Relaxed structures: P63/mmc MoSe2(0001) on C2/c BiO2(100)

6 cells of MoSe2(0001) on 2 of BiO2(100), with [1-100] along [001]; the film is strained by +4.0% and −3.0% in the plane and +0.1% along its normal. The learned potential PET-MAD placed the film on the substrate, for up to three pairs of terminations. DFT then relaxed up to 6 Å on each side of the interface, with the rest of the substrate held and the rest of the film rigid, and the same atoms of each slab alone.

The interface (32 Bi, 24 Mo, 64 O and 48 Se atoms), relaxed in r2SCAN+rVV10:
168
Lattice="0 5.5623 0 -10.3305 0 0 0 0 61.44" pbc="T T F"
Bi -6.634 1.939 6.502
Bi -1.469 1.939 6.502
O -9.929 1.126 7.033
O -4.764 1.126 7.033
O -5.696 3.796 6.971
O -0.531 3.796 6.971
O -7.973 3.048 7.998
O -2.808 3.048 7.998
O -7.32 0.514 8.115
O -2.155 0.514 8.115
Bi -6.4 4.289 8.827
Bi -1.234 4.289 8.827
Bi -9.096 1.476 8.877
Bi -3.931 1.476 8.877
O -9.949 5.327 9.718
O -4.784 5.327 9.718
O -5.487 2.612 9.762
O -0.322 2.612 9.762
O -7.3 4.745 10.636
O -2.135 4.745 10.636
O -8.207 1.957 10.69
O -3.041 1.957 10.69
Bi -6.528 1.066 11.77
Bi -1.363 1.066 11.77
Bi -8.968 3.847 11.77
Bi -3.802 3.847 11.77
O -8.186 0.163 12.866
O -3.021 0.163 12.866
O -7.31 2.945 12.866
O -2.144 2.945 12.866
O -9.996 2.335 13.84
O -4.831 2.335 13.84
O -5.499 5.116 13.84
O -0.334 5.116 13.84
Bi -9.039 0.657 14.7
Bi -3.874 0.657 14.7
Bi -6.457 3.438 14.7
Bi -1.291 3.438 14.7
O -7.414 1.76 15.559
O -2.249 1.76 15.559
O -8.082 4.541 15.559
O -2.917 4.541 15.559
O -9.892 1.15 16.533
O -4.727 1.15 16.533
O -5.604 3.931 16.533
O -0.438 3.931 16.533
Bi -6.385 0.247 17.629
Bi -1.22 0.247 17.629
Bi -9.111 3.028 17.629
Bi -3.946 3.028 17.629
O -5.604 2.126 18.725
O -0.438 2.126 18.725
O -9.892 4.907 18.725
O -4.727 4.907 18.725
O -8.082 1.516 19.698
O -2.917 1.516 19.698
O -7.414 4.297 19.698
O -2.249 4.297 19.698
Bi -6.457 2.619 20.558
Bi -1.291 2.619 20.558
Bi -9.039 5.4 20.558
Bi -3.874 5.4 20.558
O -5.499 0.941 21.418
O -0.334 0.941 21.418
O -9.996 3.722 21.418
O -4.831 3.722 21.418
O -8.186 0.331 22.392
O -3.021 0.331 22.392
O -7.31 3.112 22.392
O -2.144 3.112 22.392
Bi -8.968 2.209 23.487
Bi -3.802 2.209 23.487
Bi -6.528 4.991 23.487
Bi -1.363 4.991 23.487
O -7.281 1.322 24.552
O -2.115 1.322 24.553
O -8.19 4.09 24.611
O -3.03 4.1 24.612
O -10.001 0.654 25.506
O -4.836 0.67 25.507
O -5.541 3.505 25.524
O -0.37 3.491 25.517
Bi -6.401 1.801 26.37
Bi -1.227 1.795 26.371
Bi -9.098 4.527 26.423
Bi -3.937 4.546 26.428
O -8.165 2.757 27.13
O -2.989 2.78 27.12
O -7.526 0.214 27.232
O -2.363 0.231 27.24
O -0.393 2.141 28.21
O -5.571 2.168 28.203
O -9.803 5.008 28.276
O -4.63 5.051 28.285
Bi -8.863 1.307 28.722
Bi -3.699 1.363 28.717
Se -10.169 0.125 31.838
Se -6.717 0.129 31.824
Se -8.439 2.928 31.849
Se -5 2.909 31.828
Se -1.554 2.907 31.822
Se -3.273 0.105 31.86
Mo -10.169 2.01 33.483
Mo -6.716 2.006 33.482
Mo -3.274 2.009 33.483
Mo -8.438 4.802 33.489
Mo -5.006 4.784 33.488
Mo -1.549 4.779 33.493
Se -10.162 0.131 35.138
Se -6.719 0.132 35.138
Se -3.277 0.124 35.134
Se -8.441 2.912 35.13
Se -4.998 2.904 35.134
Se -1.555 2.901 35.139
Se -10.163 2.034 38.313
Se -6.719 2.034 38.313
Se -3.276 2.034 38.313
Se -8.441 4.815 38.313
Se -4.997 4.815 38.313
Se -1.554 4.815 38.313
Mo -10.163 0.155 39.968
Mo -6.72 0.155 39.968
Mo -3.276 0.155 39.968
Mo -8.441 2.936 39.968
Mo -4.998 2.936 39.968
Mo -1.554 2.936 39.968
Se -10.163 2.034 41.622
Se -6.72 2.034 41.622
Se -3.276 2.034 41.622
Se -8.441 4.816 41.622
Se -4.998 4.816 41.622
Se -1.554 4.816 41.622
Se -10.163 0.168 44.883
Se -6.72 0.168 44.883
Se -3.276 0.168 44.883
Se -8.441 2.949 44.883
Se -4.998 2.949 44.883
Se -1.554 2.949 44.883
Mo -10.163 2.047 46.537
Mo -6.72 2.047 46.537
Mo -3.276 2.047 46.537
Mo -8.441 4.829 46.537
Mo -4.998 4.829 46.537
Mo -1.554 4.829 46.537
Se -10.163 0.168 48.191
Se -6.72 0.168 48.191
Se -3.276 0.168 48.191
Se -8.441 2.949 48.191
Se -4.998 2.949 48.191
Se -1.554 2.949 48.191
Se -10.157 2.031 51.514
Se -6.713 2.031 51.514
Se -3.27 2.031 51.514
Se -8.435 4.813 51.514
Se -4.991 4.813 51.514
Se -1.548 4.813 51.514
Mo -10.156 0.151 53.158
Mo -6.712 0.151 53.158
Mo -3.269 0.151 53.158
Mo -8.434 2.932 53.158
Mo -4.99 2.932 53.158
Mo -1.547 2.932 53.158
Se -10.154 2.032 54.808
Se -6.71 2.032 54.808
Se -3.267 2.032 54.808
Se -8.432 4.814 54.808
Se -4.988 4.814 54.808
Se -1.545 4.814 54.808

The strained slab of P63/mmc MoSe2(0001) alone (24 Mo and 48 Se atoms), relaxed in r2SCAN+rVV10:
72
Lattice="0 5.5623 0 -10.3305 0 0 0 0 38.4" pbc="T T F"
Se -10.19 0.131 7.678
Se -6.746 0.131 7.678
Se -3.303 0.131 7.678
Se -8.468 2.912 7.678
Se -5.025 2.912 7.678
Se -1.581 2.912 7.678
Mo -10.19 2.011 9.326
Mo -6.746 2.011 9.326
Mo -3.303 2.011 9.326
Mo -8.468 4.792 9.326
Mo -5.024 4.792 9.326
Mo -1.581 4.792 9.326
Se -10.19 0.13 10.976
Se -6.746 0.13 10.976
Se -3.303 0.13 10.976
Se -8.468 2.911 10.976
Se -5.025 2.911 10.976
Se -1.581 2.911 10.976
Se -10.189 1.996 14.258
Se -6.746 1.996 14.258
Se -3.302 1.996 14.258
Se -8.467 4.777 14.258
Se -5.024 4.777 14.258
Se -1.581 4.777 14.258
Mo -10.19 0.117 15.912
Mo -6.746 0.117 15.912
Mo -3.303 0.117 15.912
Mo -8.468 2.898 15.912
Mo -5.024 2.898 15.912
Mo -1.581 2.898 15.912
Se -10.19 1.996 17.567
Se -6.746 1.996 17.567
Se -3.303 1.996 17.567
Se -8.468 4.778 17.567
Se -5.024 4.778 17.567
Se -1.581 4.778 17.567
Se -10.19 0.13 20.828
Se -6.746 0.13 20.828
Se -3.303 0.13 20.828
Se -8.468 2.911 20.828
Se -5.024 2.911 20.828
Se -1.581 2.911 20.828
Mo -10.19 2.01 22.482
Mo -6.746 2.01 22.482
Mo -3.303 2.01 22.482
Mo -8.468 4.791 22.482
Mo -5.024 4.791 22.482
Mo -1.581 4.791 22.482
Se -10.19 0.13 24.135
Se -6.746 0.13 24.135
Se -3.303 0.13 24.135
Se -8.468 2.911 24.135
Se -5.025 2.911 24.135
Se -1.581 2.911 24.135
Se -10.183 1.994 27.459
Se -6.74 1.994 27.459
Se -3.296 1.994 27.459
Se -8.461 4.775 27.459
Se -5.018 4.775 27.459
Se -1.574 4.775 27.459
Mo -10.182 0.113 29.103
Mo -6.739 0.113 29.103
Mo -3.295 0.113 29.103
Mo -8.46 2.894 29.103
Mo -5.017 2.894 29.103
Mo -1.573 2.894 29.103
Se -10.18 1.995 30.752
Se -6.737 1.995 30.752
Se -3.293 1.995 30.752
Se -8.458 4.776 30.752
Se -5.015 4.776 30.752
Se -1.571 4.776 30.752
